Relaxed structures from a DFT study of Ge at the Σ7 (21-30)[0001] symmetric tilt grain boundary in hcp Ru

They can include metastable forms and reference structures, such as a clean host or a free molecule. Learned potentials proposed many of the starting structures, and made any amorphous part.

A periodic cell (GeRu95), relaxed in r2SCAN:
96
Lattice="10.8164 0 0 -5.4082 9.3673 0 0 0 12.787" pbc="T T T"
Ge -0.001 1.559 1.064
Ru 2.729 1.571 1.065
Ru 5.406 1.558 1.064
Ru 8.084 1.571 1.064
Ru -1.376 3.917 1.064
Ru 1.373 3.919 1.064
Ru 4.052 3.9 1.064
Ru 6.761 3.901 1.064
Ru -2.703 6.246 1.064
Ru -0.001 6.24 1.064
Ru 2.699 6.246 1.064
Ru 5.407 6.248 1.064
Ru -4.055 8.559 1.065
Ru -1.356 8.588 1.064
Ru 1.353 8.587 1.064
Ru 4.052 8.559 1.064
Ru 1.354 0.778 3.221
Ru 4.056 0.781 3.199
Ru 6.757 0.781 3.199
Ru 9.458 0.779 3.22
Ru -0.002 3.127 3.219
Ru 2.704 3.124 3.197
Ru 5.406 3.122 3.198
Ru 8.107 3.124 3.197
Ru -1.356 5.465 3.199
Ru 1.352 5.465 3.198
Ru 4.054 5.465 3.199
Ru 6.758 5.465 3.199
Ru -2.706 7.805 3.198
Ru -0.003 7.807 3.195
Ru 2.702 7.805 3.199
Ru 5.406 7.803 3.198
Ru -0.002 1.561 5.319
Ru 2.706 1.561 5.33
Ru 5.406 1.561 5.329
Ru 8.106 1.561 5.33
Ru -1.357 3.905 5.329
Ru 1.352 3.906 5.33
Ru 4.051 3.9 5.325
Ru 6.76 3.901 5.325
Ru -2.707 6.245 5.329
Ru -0.002 6.244 5.325
Ru 2.701 6.245 5.329
Ru 5.406 6.247 5.326
Ru -4.057 8.582 5.33
Ru -1.355 8.586 5.325
Ru 1.349 8.585 5.325
Ru 4.052 8.582 5.33
Ru 1.347 0.782 7.458
Ru 4.056 0.781 7.458
Ru 6.756 0.781 7.458
Ru 9.464 0.781 7.457
Ru -0.003 3.12 7.458
Ru 2.7 3.121 7.458
Ru 5.406 3.123 7.458
Ru 8.111 3.121 7.457
Ru -1.356 5.465 7.458
Ru 1.351 5.465 7.458
Ru 4.054 5.464 7.457
Ru 6.758 5.464 7.457
Ru -2.706 7.804 7.458
Ru -0.003 7.806 7.458
Ru 2.701 7.805 7.457
Ru 5.405 7.807 7.458
Ru -0.002 1.561 9.596
Ru 2.706 1.561 9.584
Ru 5.406 1.561 9.586
Ru 8.106 1.561 9.586
Ru -1.357 3.905 9.585
Ru 1.353 3.905 9.586
Ru 4.052 3.9 9.589
Ru 6.761 3.901 9.59
Ru -2.706 6.244 9.586
Ru -0.002 6.244 9.591
Ru 2.702 6.244 9.586
Ru 5.407 6.247 9.589
Ru -4.057 8.582 9.585
Ru -1.353 8.586 9.59
Ru 1.35 8.585 9.59
Ru 4.053 8.582 9.586
Ru 1.355 0.779 11.694
Ru 4.056 0.781 11.716
Ru 6.756 0.781 11.716
Ru 9.458 0.778 11.695
Ru -0.003 3.126 11.696
Ru 2.704 3.123 11.717
Ru 5.406 3.122 11.717
Ru 8.108 3.124 11.718
Ru -1.356 5.465 11.717
Ru 1.352 5.465 11.716
Ru 4.054 5.465 11.716
Ru 6.758 5.465 11.717
Ru -2.706 7.804 11.716
Ru -0.002 7.806 11.72
Ru 2.703 7.804 11.717
Ru 5.406 7.803 11.717

A periodic cell (GeRu96), relaxed in r2SCAN:
97
Lattice="10.8164 0 0 -5.4082 9.3673 0 0 0 12.787" pbc="T T T"
Ge -5.386 9.364 0.01
Ru 2.737 1.561 1.082
Ru 5.434 1.554 1.078
Ru 8.13 1.56 1.08
Ru -1.325 3.919 1.079
Ru 1.375 3.92 1.078
Ru 4.079 3.9 1.078
Ru 6.787 3.9 1.077
Ru -2.661 6.23 1.078
Ru 0.025 6.239 1.075
Ru 2.709 6.23 1.077
Ru 5.433 6.232 1.081
Ru -1.309 8.57 1.078
Ru 1.358 8.569 1.077
Ru 0.029 1.813 1.28
Ru -3.809 8.456 1.278
Ru 3.857 8.451 1.279
Ru 4.086 0.778 3.214
Ru 6.779 0.778 3.214
Ru 2.733 3.123 3.214
Ru 5.432 3.119 3.191
Ru 8.131 3.122 3.213
Ru -1.326 5.461 3.224
Ru 1.373 5.462 3.224
Ru 4.079 5.453 3.214
Ru 6.786 5.453 3.212
Ru 0.024 7.798 3.224
Ru 1.398 0.789 3.253
Ru 9.467 0.789 3.252
Ru 0.023 3.177 3.311
Ru -2.629 7.771 3.311
Ru 2.676 7.772 3.311
Ru 5.432 7.776 3.252
Ru 2.737 1.561 5.337
Ru 5.433 1.562 5.336
Ru 8.128 1.562 5.336
Ru 1.388 3.908 5.349
Ru 4.085 3.896 5.337
Ru 6.78 3.896 5.335
Ru -2.677 6.225 5.35
Ru 2.726 6.225 5.35
Ru 5.433 6.229 5.335
Ru -1.313 8.587 5.349
Ru 0.025 1.558 5.353
Ru -1.34 3.908 5.35
Ru 0.023 6.24 5.351
Ru -4.031 8.581 5.353
Ru 1.362 8.586 5.351
Ru 4.079 8.581 5.352
Ru 1.377 0.777 7.454
Ru 4.094 0.772 7.456
Ru 6.769 0.771 7.457
Ru 9.487 0.777 7.453
Ru 0.023 3.129 7.471
Ru 2.73 3.133 7.457
Ru 5.433 3.118 7.456
Ru 8.133 3.134 7.456
Ru -1.324 5.462 7.471
Ru 1.371 5.462 7.47
Ru 4.068 5.45 7.458
Ru 6.796 5.45 7.457
Ru -2.672 7.796 7.471
Ru 0.023 7.796 7.471
Ru 2.719 7.797 7.47
Ru 5.431 7.801 7.453
Ru 2.78 1.585 9.496
Ru 8.085 1.587 9.494
Ru 5.433 6.181 9.496
Ru 0.025 1.581 9.555
Ru 5.432 1.56 9.582
Ru -1.329 3.905 9.594
Ru 1.377 3.904 9.593
Ru 4.083 3.896 9.582
Ru 6.782 3.897 9.582
Ru -2.674 6.236 9.593
Ru 0.024 6.239 9.615
Ru 2.723 6.235 9.592
Ru -4.011 8.569 9.555
Ru -1.322 8.58 9.592
Ru 1.37 8.58 9.593
Ru 4.058 8.569 9.554
Ru 1.599 0.905 11.529
Ru 9.264 0.902 11.525
Ru 5.43 7.546 11.528
Ru 4.098 0.789 11.729
Ru 6.765 0.788 11.728
Ru 0.024 3.126 11.726
Ru 2.747 3.127 11.729
Ru 5.431 3.119 11.731
Ru 8.117 3.128 11.729
Ru 4.082 5.438 11.728
Ru 6.782 5.439 11.728
Ru -1.33 5.458 11.729
Ru 1.378 5.458 11.728
Ru -2.673 7.798 11.726
Ru 0.023 7.804 11.728
Ru 2.721 7.797 11.725

A periodic cell (GeRu107), relaxed in r2SCAN with the first 16 atoms held:
108
Lattice="4.2623 7.1544 0 -4.2623 7.1544 0 0 0 24.4834" pbc="T T T"
Ru 1.066 2.713 0.559
Ru -1.065 4.311 0.594
Ru 1.066 9.867 0.559
Ru -1.065 11.465 0.594
Ru -3.196 7.284 0.99
Ru 1.066 7.285 0.99
Ru -1.065 8.839 1.774
Ru 3.197 8.84 1.774
Ru 1.066 2.329 22.514
Ru 1.066 9.484 22.514
Ru -1.065 6.449 23.426
Ru 3.197 6.448 23.426
Ru 1.066 4.989 23.677
Ru 1.066 12.144 23.677
Ru -1.065 8.812 23.876
Ru 3.197 8.812 23.876
Ru 1.066 4.806 2.077
Ru 1.067 11.961 2.075
Ru -1.064 6.295 2.352
Ru 3.196 6.295 2.352
Ru 1.066 2.217 3.135
Ru 1.066 9.371 3.135
Ru -1.065 3.769 3.306
Ru -1.065 10.923 3.306
Ru -3.196 6.829 3.846
Ru 1.066 6.828 3.852
Ru -1.065 8.341 4.296
Ru 3.198 8.341 4.295
Ru 1.066 4.268 4.785
Ru 1.066 11.421 4.785
Ru -1.062 5.809 5.042
Ru 3.195 5.809 5.043
Ru 1.066 8.849 5.757
Ru -3.196 8.852 5.755
Ru -1.062 3.234 6.003
Ru -1.068 10.389 6.003
Ru -3.196 6.311 6.518
Ru 1.066 6.308 6.541
Ru -1.063 7.827 6.936
Ru 3.197 7.827 6.936
Ru 1.067 3.755 7.48
Ru 1.066 10.915 7.458
Ru -1.061 5.294 7.687
Ru -1.069 12.449 7.687
Ru 1.066 8.341 8.422
Ru -3.196 8.351 8.416
Ru -1.07 2.714 8.671
Ru -1.059 9.868 8.672
Ru -3.195 5.812 9.096
Ru 1.067 5.829 9.157
Ru -1.068 7.322 9.611
Ru 3.201 7.323 9.611
Ru 1.067 3.144 10.146
Ru 1.067 10.319 10.165
Ru -1.119 4.748 10.272
Ru -1.01 11.902 10.271
Ru 1.068 7.844 11.326
Ru -3.195 7.888 11.276
Ru -1.076 2.165 11.467
Ge 1.068 5.34 11.549
Ru -1.052 9.32 11.465
Ru -3.196 5.5 11.601
Ru 1.067 2.894 12.843
Ru -1.116 4.491 12.782
Ru -1.013 11.645 12.782
Ru 1.066 10.065 12.855
Ru -1.104 7.11 13.216
Ru 3.236 7.108 13.218
Ru 1.066 5.555 13.915
Ru -3.195 5.536 14.009
Ru -1.063 2.399 14.32
Ru -1.066 9.553 14.32
Ru -3.196 8.065 14.568
Ru 1.067 8.058 14.56
Ru -1.06 4.977 15.345
Ru -1.068 12.132 15.345
Ru 1.067 3.446 15.518
Ru 1.066 10.589 15.546
Ru -1.062 7.506 16.058
Ru 3.196 7.507 16.058
Ru -3.195 5.987 16.521
Ru 1.067 5.979 16.49
Ru -1.06 2.91 17.002
Ru -1.069 10.064 17.002
Ru -3.196 8.521 17.261
Ru 1.067 8.517 17.26
Ru -1.062 5.465 17.967
Ru 3.195 5.465 17.968
Ru 1.067 3.932 18.223
Ru 1.067 11.085 18.221
Ru -1.065 7.999 18.744
Ru 3.197 7.999 18.744
Ru 1.067 6.472 19.148
Ru -3.196 6.472 19.157
Ru -1.065 3.394 19.68
Ru -1.065 10.548 19.68
Ru 1.066 1.864 19.902
Ru 1.067 9.016 19.903
Ru -1.064 5.933 20.631
Ru 3.196 5.933 20.632
Ru 1.066 4.402 20.912
Ru 1.067 11.557 20.914
Ru -1.064 8.493 21.338
Ru 3.197 8.493 21.338
Ru -3.196 6.97 21.79
Ru 1.066 6.97 21.791
Ru -1.065 3.909 22.398
Ru -1.065 11.063 22.397

A periodic cell (GeRu107), relaxed in r2SCAN with the first 16 atoms held:
108
Lattice="4.2623 7.1544 0 -4.2623 7.1544 0 0 0 24.4834" pbc="T T T"
Ru 1.066 2.713 0.559
Ru -1.065 4.311 0.594
Ru 1.066 9.867 0.559
Ru -1.065 11.465 0.594
Ru -3.196 7.284 0.99
Ru 1.066 7.285 0.99
Ru -1.065 8.839 1.774
Ru 3.197 8.84 1.774
Ru 1.066 2.329 22.514
Ru 1.066 9.484 22.514
Ru -1.065 6.449 23.426
Ru 3.197 6.448 23.426
Ru 1.066 4.989 23.677
Ru 1.066 12.144 23.677
Ru -1.065 8.812 23.876
Ru 3.197 8.812 23.876
Ru 1.066 4.808 2.073
Ru 1.066 11.962 2.07
Ru -1.064 6.295 2.34
Ru 3.195 6.295 2.34
Ru 1.066 2.219 3.132
Ru 1.066 9.372 3.131
Ru -1.066 3.77 3.3
Ru -1.065 10.924 3.3
Ru -3.196 6.829 3.829
Ru 1.066 6.83 3.837
Ru -1.065 8.343 4.289
Ru 3.197 8.343 4.29
Ru 1.066 4.273 4.769
Ru 1.066 11.426 4.769
Ru -1.063 5.814 5.03
Ru 3.196 5.814 5.03
Ru -3.196 8.85 5.747
Ru 1.066 8.851 5.746
Ru -1.068 3.235 5.988
Ru -1.062 10.389 5.988
Ru -3.196 6.32 6.506
Ru 1.066 6.32 6.518
Ru -1.06 7.834 6.929
Ru 3.192 7.833 6.929
Ru 1.066 3.757 7.443
Ru 1.066 10.918 7.453
Ru -1.066 5.286 7.657
Ru -1.064 12.44 7.657
Ru -3.196 8.361 8.374
Ru 1.066 8.361 8.425
Ru -1.07 2.731 8.673
Ru -1.06 9.885 8.672
Ru -3.195 5.8 9.065
Ru 1.067 5.788 9.101
Ru -1.061 7.319 9.627
Ru 3.194 7.319 9.627
Ru 1.066 3.268 10.116
Ru 1.066 10.394 10.149
Ru -1.062 4.775 10.253
Ru -1.068 11.929 10.252
Ge -3.196 8.042 11.234
Ru 1.067 7.926 11.278
Ru -1.09 2.236 11.451
Ru -1.04 9.389 11.453
Ru 1.065 5.523 11.608
Ru -3.199 5.624 11.574
Ru -1.08 4.52 12.801
Ru 1.066 10.093 12.846
Ru -1.051 11.675 12.801
Ru 1.066 2.978 12.882
Ru -1.037 7.071 13.231
Ru 3.169 7.071 13.232
Ru -3.196 5.544 13.998
Ru 1.066 5.506 14.008
Ru -1.066 2.407 14.311
Ru -1.064 9.562 14.31
Ru -3.197 8.069 14.61
Ru 1.065 8.074 14.572
Ru -1.071 4.964 15.375
Ru -1.059 12.119 15.375
Ru 1.066 10.584 15.543
Ru 1.066 3.425 15.559
Ru -1.06 7.51 16.071
Ru 3.192 7.509 16.071
Ru -3.196 5.991 16.525
Ru 1.066 5.99 16.523
Ru -1.068 2.903 17.02
Ru -1.062 10.058 17.02
Ru -3.196 8.512 17.272
Ru 1.066 8.514 17.272
Ru -1.065 5.465 17.983
Ru 3.197 5.465 17.983
Ru 1.066 3.931 18.236
Ru 1.066 11.085 18.234
Ru -1.065 7.996 18.755
Ru 3.196 7.996 18.755
Ru -3.196 6.469 19.167
Ru 1.066 6.47 19.169
Ru -1.066 3.392 19.688
Ru -1.065 10.547 19.688
Ru 1.066 1.861 19.91
Ru 1.066 9.016 19.91
Ru -1.065 5.93 20.645
Ru 3.197 5.93 20.645
Ru 1.066 4.401 20.92
Ru 1.066 11.556 20.92
Ru -1.064 8.491 21.344
Ru 3.197 8.491 21.344
Ru -3.196 6.97 21.798
Ru 1.066 6.97 21.797
Ru -1.065 3.907 22.402
Ru -1.065 11.062 22.402

A periodic cell (GeRu107), relaxed in r2SCAN with the first 16 atoms held:
108
Lattice="4.2623 7.1544 0 -4.2623 7.1544 0 0 0 24.4834" pbc="T T T"
Ru 1.066 2.713 0.559
Ru -1.065 4.311 0.594
Ru 1.066 9.867 0.559
Ru -1.065 11.465 0.594
Ru -3.196 7.284 0.99
Ru 1.066 7.285 0.99
Ru -1.065 8.839 1.774
Ru 3.197 8.84 1.774
Ru 1.066 2.329 22.514
Ru 1.066 9.484 22.514
Ru -1.065 6.449 23.426
Ru 3.197 6.448 23.426
Ru 1.066 4.989 23.677
Ru 1.066 12.144 23.677
Ru -1.065 8.812 23.876
Ru 3.197 8.812 23.876
Ru 1.066 4.815 2.074
Ru 1.066 11.97 2.073
Ru -1.065 6.303 2.345
Ru 3.197 6.303 2.345
Ru 1.066 2.242 3.135
Ru 1.066 9.395 3.135
Ru -1.065 3.788 3.308
Ru -1.065 10.943 3.308
Ru -3.196 6.852 3.84
Ru 1.066 6.854 3.84
Ru -1.065 8.372 4.297
Ru 3.198 8.372 4.296
Ru 1.066 4.302 4.784
Ru 1.066 11.457 4.782
Ru -1.064 5.845 5.047
Ru 3.196 5.845 5.047
Ru 1.066 8.889 5.749
Ru -3.196 8.892 5.752
Ru -1.065 3.272 5.998
Ru -1.064 10.426 5.998
Ru -3.196 6.359 6.528
Ru 1.066 6.358 6.537
Ru -1.065 7.884 6.939
Ru 3.197 7.884 6.939
Ru 1.066 3.807 7.454
Ru 1.066 10.961 7.456
Ru -1.063 5.336 7.688
Ru -1.067 12.49 7.688
Ru -3.196 8.419 8.421
Ru 1.066 8.412 8.422
Ru -1.061 2.794 8.689
Ru -1.069 9.948 8.689
Ru -3.196 5.856 9.12
Ru 1.066 5.853 9.144
Ru -1.067 7.375 9.586
Ru 3.2 7.375 9.586
Ru 1.066 3.302 10.175
Ru 1.067 10.451 10.152
Ru -1.061 4.851 10.299
Ru -1.07 12.004 10.298
Ru -3.196 7.948 11.216
Ru 1.066 7.901 11.174
Ru -1.063 2.227 11.422
Ru -1.067 9.382 11.422
Ru -3.197 5.523 11.633
Ru 1.067 5.518 11.708
Ru 1.066 2.895 12.837
Ru -1.117 4.475 12.834
Ru 1.066 10.045 12.818
Ru -1.014 11.63 12.835
Ru -1.187 7.096 13.094
Ru 3.316 7.098 13.091
Ru -3.196 5.499 14.016
Ge 1.065 5.508 14.08
Ru -1.076 2.342 14.295
Ru -1.054 9.496 14.294
Ru -3.197 8.041 14.546
Ru 1.065 7.997 14.506
Ru -1.1 4.891 15.373
Ru -1.031 12.046 15.372
Ru 1.065 10.492 15.541
Ru 1.066 3.313 15.552
Ru -1.064 7.452 16.044
Ru 3.196 7.452 16.044
Ru -3.196 5.948 16.536
Ru 1.066 5.954 16.515
Ru -1.067 2.856 17.012
Ru -1.063 10.01 17.012
Ru -3.196 8.478 17.247
Ru 1.066 8.462 17.251
Ru -1.063 5.431 17.977
Ru 3.196 5.431 17.977
Ru 1.066 3.892 18.209
Ru 1.066 11.051 18.221
Ru -1.067 7.957 18.744
Ru 3.197 7.958 18.743
Ru -3.197 6.437 19.166
Ru 1.066 6.433 19.15
Ru -1.064 3.363 19.678
Ru -1.067 10.517 19.677
Ru 1.066 1.829 19.905
Ru 1.066 8.983 19.9
Ru -1.064 5.908 20.638
Ru 3.196 5.908 20.639
Ru 1.066 4.381 20.914
Ru 1.066 11.534 20.913
Ru -1.064 8.472 21.341
Ru 3.197 8.472 21.34
Ru -3.196 6.957 21.79
Ru 1.066 6.955 21.788
Ru -1.065 3.901 22.401
Ru -1.065 11.056 22.401

A periodic cell (GeRu107), relaxed in r2SCAN with the first 16 atoms held:
108
Lattice="4.2623 7.1544 0 -4.2623 7.1544 0 0 0 24.4834" pbc="T T T"
Ru 1.066 2.713 0.559
Ru -1.065 4.311 0.594
Ru 1.066 9.867 0.559
Ru -1.065 11.465 0.594
Ru -3.196 7.284 0.99
Ru 1.066 7.285 0.99
Ru -1.065 8.839 1.774
Ru 3.197 8.84 1.774
Ru 1.066 2.329 22.514
Ru 1.066 9.484 22.514
Ru -1.065 6.449 23.426
Ru 3.197 6.448 23.426
Ru 1.066 4.989 23.677
Ru 1.066 12.144 23.677
Ru -1.065 8.812 23.876
Ru 3.197 8.812 23.876
Ru 1.067 4.813 2.073
Ru 1.066 11.967 2.073
Ru -1.065 6.303 2.344
Ru 3.197 6.302 2.343
Ru 1.066 2.237 3.132
Ru 1.066 9.392 3.133
Ru -1.065 3.784 3.306
Ru -1.065 10.938 3.308
Ru -3.197 6.848 3.84
Ru 1.067 6.848 3.84
Ru -1.064 8.368 4.294
Ru 3.198 8.367 4.293
Ru 1.066 4.297 4.781
Ru 1.067 11.451 4.781
Ru -1.064 5.841 5.04
Ru 3.198 5.838 5.046
Ru -3.196 8.884 5.746
Ru 1.066 8.884 5.746
Ru -1.065 3.265 5.995
Ru -1.065 10.422 5.996
Ru -3.197 6.35 6.526
Ru 1.067 6.35 6.526
Ru -1.065 7.876 6.934
Ru 3.198 7.875 6.933
Ru 1.067 3.799 7.453
Ru 1.065 10.953 7.453
Ru -1.065 5.329 7.677
Ru -1.065 12.48 7.701
Ru -3.198 8.406 8.408
Ru 1.068 8.407 8.408
Ru -1.065 2.779 8.686
Ru -1.065 9.939 8.698
Ru -3.207 5.85 9.116
Ru 1.079 5.849 9.116
Ru -1.064 7.37 9.577
Ru 3.198 7.378 9.573
Ru 1.054 3.275 10.167
Ru 1.078 10.429 10.167
Ru -1.065 4.851 10.266
Ru -1.065 11.979 10.34
Ru -3.191 7.896 11.192
Ru 1.063 7.896 11.192
Ru -1.065 2.194 11.418
Ru -1.065 9.346 11.392
Ru -3.144 5.503 11.632
Ru 1.015 5.503 11.633
Ru 1.032 2.878 12.836
Ru -1.065 4.463 12.812
Ru 1.102 10.032 12.836
Ge -1.065 11.607 12.825
Ru 3.197 7.088 13.138
Ru -1.065 7.076 13.155
Ru -3.141 5.491 14.016
Ru 1.011 5.491 14.017
Ru -1.065 2.32 14.318
Ru -1.065 9.494 14.345
Ru -3.197 8.012 14.549
Ru 1.066 8.012 14.549
Ru -1.065 12.073 15.333
Ru -1.065 4.929 15.393
Ru 1.055 3.384 15.534
Ru 1.077 10.539 15.533
Ru -1.065 7.478 16.047
Ru 3.197 7.466 16.05
Ru -3.2 5.95 16.528
Ru 1.071 5.95 16.529
Ru -1.065 2.869 17.006
Ru -1.065 10.025 16.991
Ru -3.2 8.479 17.265
Ru 1.07 8.479 17.266
Ru -1.065 5.433 17.985
Ru 3.197 5.433 17.962
Ru 1.068 3.9 18.224
Ru 1.064 11.055 18.225
Ru -1.065 7.967 18.746
Ru 3.197 7.967 18.748
Ru -3.196 6.446 19.159
Ru 1.066 6.446 19.159
Ru -1.065 3.368 19.682
Ru -1.065 10.525 19.684
Ru 1.067 1.835 19.906
Ru 1.065 8.99 19.906
Ru -1.065 5.916 20.638
Ru 3.197 5.913 20.629
Ru 1.065 4.388 20.913
Ru 1.067 11.542 20.913
Ru -1.065 8.477 21.342
Ru 3.198 8.478 21.343
Ru -3.199 6.958 21.791
Ru 1.069 6.958 21.792
Ru -1.065 3.904 22.399
Ru -1.065 11.059 22.396

A periodic cell (GeRu107), relaxed in r2SCAN with the first 16 atoms held:
108
Lattice="4.2623 7.1544 0 -4.2623 7.1544 0 0 0 24.4834" pbc="T T T"
Ru 1.066 2.713 0.559
Ru -1.065 4.311 0.594
Ru 1.066 9.867 0.559
Ru -1.065 11.465 0.594
Ru -3.196 7.284 0.99
Ru 1.066 7.285 0.99
Ru -1.065 8.839 1.774
Ru 3.197 8.84 1.774
Ru 1.066 2.329 22.514
Ru 1.066 9.484 22.514
Ru -1.065 6.449 23.426
Ru 3.197 6.448 23.426
Ru 1.066 4.989 23.677
Ru 1.066 12.144 23.677
Ru -1.065 8.812 23.876
Ru 3.197 8.812 23.876
Ru 1.066 4.816 2.065
Ru 1.066 11.97 2.065
Ru -1.065 6.302 2.335
Ru 3.197 6.302 2.336
Ru 1.066 2.237 3.125
Ru 1.066 9.392 3.126
Ru -1.065 3.787 3.299
Ru -1.066 10.94 3.298
Ru -3.196 6.849 3.825
Ru 1.066 6.849 3.826
Ru -1.065 8.366 4.284
Ru 3.198 8.366 4.283
Ru 1.067 4.297 4.769
Ru 1.066 11.452 4.769
Ru -1.065 5.838 5.026
Ru 3.198 5.839 5.027
Ru -3.196 8.885 5.732
Ru 1.067 8.884 5.732
Ru -1.065 3.265 5.978
Ru -1.065 10.418 5.979
Ru -3.196 6.351 6.508
Ru 1.065 6.351 6.508
Ru -1.065 7.879 6.916
Ru 3.197 7.875 6.913
Ru 1.065 3.795 7.436
Ru 1.067 10.95 7.436
Ru -1.065 5.331 7.663
Ru -1.065 12.482 7.664
Ru -3.195 8.408 8.392
Ru 1.065 8.408 8.392
Ru -1.065 2.772 8.668
Ru -1.065 9.941 8.671
Ru -3.195 5.844 9.092
Ru 1.066 5.843 9.092
Ru -1.065 7.359 9.535
Ru 3.198 7.361 9.521
Ru 1.072 3.275 10.146
Ru 1.061 10.429 10.146
Ru -1.065 4.82 10.266
Ru -1.065 11.985 10.273
Ru -3.16 7.876 11.155
Ru 1.031 7.877 11.155
Ru -1.064 2.199 11.4
Ru -1.065 9.404 11.42
Ru -3.164 5.529 11.62
Ru 1.031 5.531 11.62
Ru 1.073 2.881 12.831
Ru -1.065 4.452 12.798
Ru 1.059 10.035 12.831
Ru -1.065 11.729 12.823
Ge 3.196 7.195 12.984
Ru -1.065 7.04 13.232
Ru -3.163 5.508 14.032
Ru 1.034 5.508 14.032
Ru -1.066 2.325 14.297
Ru -1.065 9.534 14.304
Ru -3.176 7.99 14.586
Ru 1.044 7.989 14.587
Ru -1.065 4.906 15.375
Ru -1.065 12.067 15.41
Ru 1.065 3.372 15.545
Ru 1.066 10.527 15.546
Ru -1.065 7.469 16.078
Ru 3.197 7.443 16.16
Ru -3.183 5.948 16.547
Ru 1.052 5.947 16.548
Ru -1.066 2.855 17.017
Ru -1.065 10.033 17.013
Ru -3.19 8.485 17.283
Ru 1.06 8.485 17.283
Ru -1.066 5.434 17.994
Ru 3.197 5.432 17.999
Ru 1.063 3.896 18.237
Ru 1.069 11.051 18.238
Ru -1.066 7.968 18.765
Ru 3.197 7.969 18.753
Ru -3.192 6.444 19.177
Ru 1.062 6.444 19.177
Ru -1.065 3.368 19.694
Ru -1.066 10.519 19.693
Ru 1.065 1.834 19.916
Ru 1.067 8.989 19.916
Ru -1.065 5.914 20.65
Ru 3.197 5.914 20.653
Ru 1.067 4.386 20.922
Ru 1.065 11.54 20.922
Ru -1.065 8.476 21.35
Ru 3.197 8.472 21.351
Ru -3.196 6.959 21.803
Ru 1.066 6.959 21.803
Ru -1.065 3.902 22.402
Ru -1.065 11.056 22.403

A periodic cell (GeRu107), relaxed in r2SCAN with the first 16 atoms held:
108
Lattice="4.2623 7.1544 0 -4.2623 7.1544 0 0 0 24.4834" pbc="T T T"
Ru 1.066 2.713 0.559
Ru -1.065 4.311 0.594
Ru 1.066 9.867 0.559
Ru -1.065 11.465 0.594
Ru -3.196 7.284 0.99
Ru 1.066 7.285 0.99
Ru -1.065 8.839 1.774
Ru 3.197 8.84 1.774
Ru 1.066 2.329 22.514
Ru 1.066 9.484 22.514
Ru -1.065 6.449 23.426
Ru 3.197 6.448 23.426
Ru 1.066 4.989 23.677
Ru 1.066 12.144 23.677
Ru -1.065 8.812 23.876
Ru 3.197 8.812 23.876
Ru 1.066 4.827 2.065
Ru 1.065 11.982 2.065
Ru -1.066 6.314 2.336
Ru 3.197 6.314 2.336
Ru 1.066 2.267 3.128
Ru 1.066 9.421 3.128
Ru -1.065 3.81 3.297
Ru -1.065 10.964 3.297
Ru -3.196 6.881 3.828
Ru 1.066 6.881 3.828
Ru -1.065 8.404 4.293
Ru 3.197 8.405 4.293
Ru 1.066 4.339 4.77
Ru 1.066 11.494 4.77
Ru -1.065 5.879 5.035
Ru 3.197 5.879 5.035
Ru 1.066 1.79 5.735
Ru 1.065 8.946 5.734
Ru -1.066 3.323 5.985
Ru -1.065 10.477 5.985
Ru -3.197 6.406 6.521
Ru 1.065 6.407 6.52
Ru -1.065 7.934 6.905
Ru 3.196 7.934 6.906
Ru 1.065 3.865 7.438
Ru 1.066 11.019 7.439
Ru -1.065 5.398 7.693
Ru 3.197 5.397 7.693
Ru -3.197 8.459 8.393
Ru 1.065 8.46 8.392
Ru -1.068 2.848 8.651
Ru -1.063 10.002 8.652
Ru -3.197 5.941 9.14
Ru 1.065 5.94 9.141
Ru -1.061 7.461 9.6
Ru 3.191 7.462 9.6
Ru 1.066 3.373 10.117
Ru 1.066 10.533 10.13
Ru -1.072 4.916 10.295
Ru -1.06 12.07 10.294
Ru -3.196 8.032 11.064
Ru 1.066 8.04 11.098
Ru -1.065 2.369 11.367
Ru -1.066 9.523 11.367
Ru -3.197 5.502 11.662
Ru 1.065 5.465 11.653
Ru -1.035 7.042 12.437
Ru 3.166 7.042 12.438
Ru 1.066 2.951 12.797
Ru 1.065 10.067 12.828
Ru -1.081 4.498 12.869
Ru -1.049 11.652 12.869
Ru 1.065 5.547 14.04
Ru -3.195 5.639 14.072
Ru -1.091 2.249 14.237
Ru -1.039 9.404 14.239
Ru 1.066 7.934 14.441
Ge -3.197 8.054 14.483
Ru -1.062 4.847 15.414
Ru -1.069 12.002 15.413
Ru 1.066 10.461 15.524
Ru 1.065 3.334 15.56
Ru -1.055 7.389 16.073
Ru 3.186 7.39 16.075
Ru -3.197 5.875 16.592
Ru 1.066 5.861 16.559
Ru -1.072 2.814 17.006
Ru -1.058 9.969 17.006
Ru -3.196 8.438 17.3
Ru 1.066 8.438 17.254
Ru -1.066 5.379 18.019
Ru 3.198 5.378 18.019
Ru 1.066 3.846 18.234
Ru 1.066 11.01 18.223
Ru -1.06 7.92 18.741
Ru 3.191 7.92 18.741
Ru -3.197 6.41 19.183
Ru 1.066 6.408 19.173
Ru -1.068 3.329 19.688
Ru -1.063 10.483 19.688
Ru 1.065 1.789 19.904
Ru 1.066 8.944 19.904
Ru -1.064 5.889 20.651
Ru 3.195 5.889 20.651
Ru 1.066 4.364 20.924
Ru 1.066 11.518 20.923
Ru -1.065 8.453 21.35
Ru 3.197 8.453 21.351
Ru -3.196 6.94 21.803
Ru 1.066 6.942 21.799
Ru -1.065 3.89 22.404
Ru -1.065 11.045 22.403
